Relaxed structures: Fd-3m MgSc2S4(100) on Cmc21 SrBi2Ta2O9(100)

1 cell of MgSc2S4(100) on 2 of SrBi2Ta2O9(100), with [01-1] along [01-1]; the film is strained by +4.1% and +3.8% in the plane and −4.8% along its normal. The learned potential PET-MAD placed the film on the substrate, for up to three pairs of terminations. DFT then relaxed up to 6 Å on each side of the interface, with the rest of the substrate held and the rest of the film rigid, and the same atoms of each slab alone.

The interface (16 Bi, 7 Mg, 72 O, 28 S, 14 Sc, 8 Sr and 16 Ta atoms), relaxed in r2SCAN+rVV10:
161
Lattice="5.518 5.5331 0 -5.518 5.5331 0 0 0 56" pbc="T T F"
O -1.363 5.213 6.656
O 4.155 5.213 6.656
O -4.125 5.875 6.656
O 1.393 5.875 6.656
Bi -0.221 0.95 7.765
Bi -2.981 4.596 7.753
Bi 2.537 4.596 7.753
Bi -0.221 6.483 7.765
O 0.115 4.758 9.066
O -2.646 6.312 9.066
O 2.872 6.312 9.066
O 0.115 10.291 9.066
O -1.224 2.709 10.806
O 1.533 2.82 10.812
O -1.224 8.242 10.806
O 1.533 8.353 10.812
Ta 0.074 4.178 10.866
Ta -2.684 6.886 10.867
Ta 2.834 6.886 10.867
Ta 0.074 9.712 10.866
O -1.313 5.49 11.327
O 4.205 5.49 11.327
O -4.073 5.575 11.326
O 1.445 5.575 11.326
Sr 0.033 1.392 12.943
O 0.132 3.922 12.943
Sr -2.725 4.141 12.943
Sr 2.792 4.141 12.943
Sr 0.034 6.925 12.943
O -2.627 7.144 12.943
O 2.891 7.144 12.943
O 0.132 9.455 12.943
O -1.349 5.449 14.656
O 4.169 5.449 14.656
O -4.108 5.617 14.656
O 1.41 5.617 14.656
O -1.154 2.648 15.044
O 1.605 2.885 15.044
Ta 0.073 4.16 15.045
Ta -2.685 6.906 15.045
Ta 2.832 6.906 15.045
O -1.154 8.182 15.044
O 1.605 8.418 15.044
Ta 0.073 9.693 15.045
O 0.152 4.501 16.893
O -2.607 6.566 16.893
O 2.911 6.565 16.893
O 0.152 10.034 16.893
Bi -0.213 1.216 17.888
Bi -2.972 4.317 17.888
Bi 2.546 4.317 17.888
Bi -0.213 6.749 17.888
O -1.463 2.712 19.099
O 1.296 2.821 19.099
O -1.463 8.245 19.099
O 1.296 8.354 19.099
O -1.463 5.478 19.165
O 4.055 5.479 19.165
O -4.222 5.588 19.165
O 1.296 5.588 19.165
Bi -0.213 3.983 20.376
Bi -2.972 7.083 20.376
Bi 2.546 7.083 20.376
Bi -0.213 9.516 20.376
O 0.152 1.734 21.371
O -2.607 3.799 21.371
O 2.911 3.799 21.371
O 0.152 7.267 21.371
Ta 0.074 1.393 23.219
Ta -2.685 4.14 23.219
Ta 2.833 4.14 23.219
O -1.154 5.415 23.22
O 4.364 5.415 23.22
O -3.913 5.651 23.22
O 1.605 5.651 23.22
Ta 0.073 6.926 23.219
O -1.349 2.682 23.608
O 1.41 2.851 23.608
O -1.349 8.215 23.608
O 1.41 8.384 23.608
O 0.132 1.156 25.321
Sr 0.033 4.158 25.321
O -2.627 4.377 25.321
O 2.891 4.378 25.321
O 0.132 6.689 25.321
Sr -2.725 6.908 25.321
Sr 2.792 6.908 25.321
Sr 0.034 9.691 25.321
O 1.435 8.344 26.945
O 1.419 2.838 27.03
O -1.329 8.228 26.983
O -1.337 2.715 27.111
O -3.956 5.61 27.308
Ta 0.106 1.385 27.439
Ta -2.683 4.142 27.411
O 4.325 5.447 27.421
Ta 0.101 6.922 27.36
Ta 2.858 4.112 27.45
O -1.199 5.468 27.477
O 1.557 5.605 27.453
O -3.027 3.862 29.238
O 0.153 7.475 29.211
O 0.227 1.599 29.284
O 2.963 3.722 29.268
Bi 2.899 6.969 30.212
Bi 0.332 9.375 30.157
Bi -2.486 7.125 30.485
Bi 0.333 3.522 30.697
O -1.296 2.424 31.475
O 1.566 8.249 31.511
O -1.074 8.333 31.54
O 1.516 2.109 31.948
S -1.314 5.319 32.037
S 2.123 5.399 32.081
Sc 0.116 7.282 32.745
Mg -2.506 3.31 32.846
Sc 1.163 1.692 34.025
S 0.861 9.917 33.984
Sc 3.579 4.489 34.234
S -1.446 1.518 34.261
S -1.722 7.416 34.516
S 1.106 4.121 34.644
Mg -0.347 5.737 35.821
S 1.018 1.359 36.691
S -1.91 4.175 36.713
S 1.285 7.282 36.699
Sc 1.028 9.874 36.678
Sc -1.568 1.584 36.761
S 3.962 4.547 36.759
Mg 2.436 2.972 37.971
Sc -1.703 4.352 39.235
S 0.928 4.498 39.213
S -1.575 6.976 39.212
Sc 1.056 7.119 39.235
S 3.687 7.264 39.257
S 1.183 9.743 39.258
Mg 5.195 5.739 40.501
S 1.196 1.721 41.743
S 3.675 4.223 41.744
Sc 1.055 4.355 41.767
S -1.564 4.487 41.787
S 0.917 6.991 41.789
Sc -1.702 7.121 41.765
Mg 2.436 8.505 43.033
S 4.009 6.984 44.169
Sc 1.09 1.526 44.3
Sc 3.915 4.359 44.29
S -1.867 7.296 44.291
S 0.97 10.033 44.295
S 1.246 4.146 44.361
Mg -0.498 5.581 45.271
S 1.168 7.167 46.326
Sc 3.797 7.182 46.618
S 3.967 4.587 46.793
S 0.854 1.474 46.895
S -1.758 4.218 46.859
Sc 1.142 9.804 46.978
Mg 1.689 3.772 47.372
Sc 0.306 6.81 48.596
S 0.977 8.976 49.248
S 1.335 4.907 49.398

The strained slab of Fd-3m MgSc2S4(100) alone (7 Mg, 28 S and 14 Sc atoms), relaxed in r2SCAN+rVV10:
49
Lattice="5.518 5.5331 0 -5.518 5.5331 0 0 0 32" pbc="T T F"
S -1.415 4.091 6.96
S 2.266 6.073 7.7
Sc -0.055 5.435 8.232
Mg -2.837 2.893 8.406
Sc 3.559 4.822 9.594
S -1.635 7.039 9.624
S 0.854 10.03 9.672
Sc 1.315 1.476 10.043
S -1.249 1.659 9.958
S 1.112 4.089 10.101
Mg -0.393 5.748 11.37
S 3.914 4.485 12.234
S 1.272 7.226 12.346
Sc 0.998 9.778 12.288
S -1.891 4.157 12.388
Sc 3.909 7.08 12.413
S 1.043 1.315 12.492
Mg 2.472 2.968 13.633
Sc -1.667 4.348 14.898
S 0.964 4.495 14.875
S -1.539 6.972 14.875
Sc 1.092 7.116 14.898
S 3.723 7.26 14.92
S 1.219 9.739 14.921
Mg 5.231 5.736 16.164
S 1.232 1.717 17.406
S 3.711 4.22 17.407
Sc 1.091 4.351 17.43
S -1.528 4.483 17.45
Sc -1.666 7.118 17.428
S 0.953 6.987 17.451
Mg 2.472 8.501 18.695
S 4.045 6.98 19.831
Sc 1.126 1.522 19.963
S 1.282 4.143 20.023
Sc 3.951 4.355 19.953
S -1.831 7.292 19.953
S 1.005 10.029 19.957
Mg -0.462 5.577 20.933
S 1.204 7.163 21.988
Sc 3.833 7.178 22.281
S -1.722 4.214 22.522
S 4.003 4.583 22.456
S 0.89 1.47 22.558
Sc 1.177 9.801 22.64
Mg 1.725 3.768 23.035
Sc 0.342 6.806 24.259
S 1.013 8.973 24.911
S 1.371 4.903 25.061
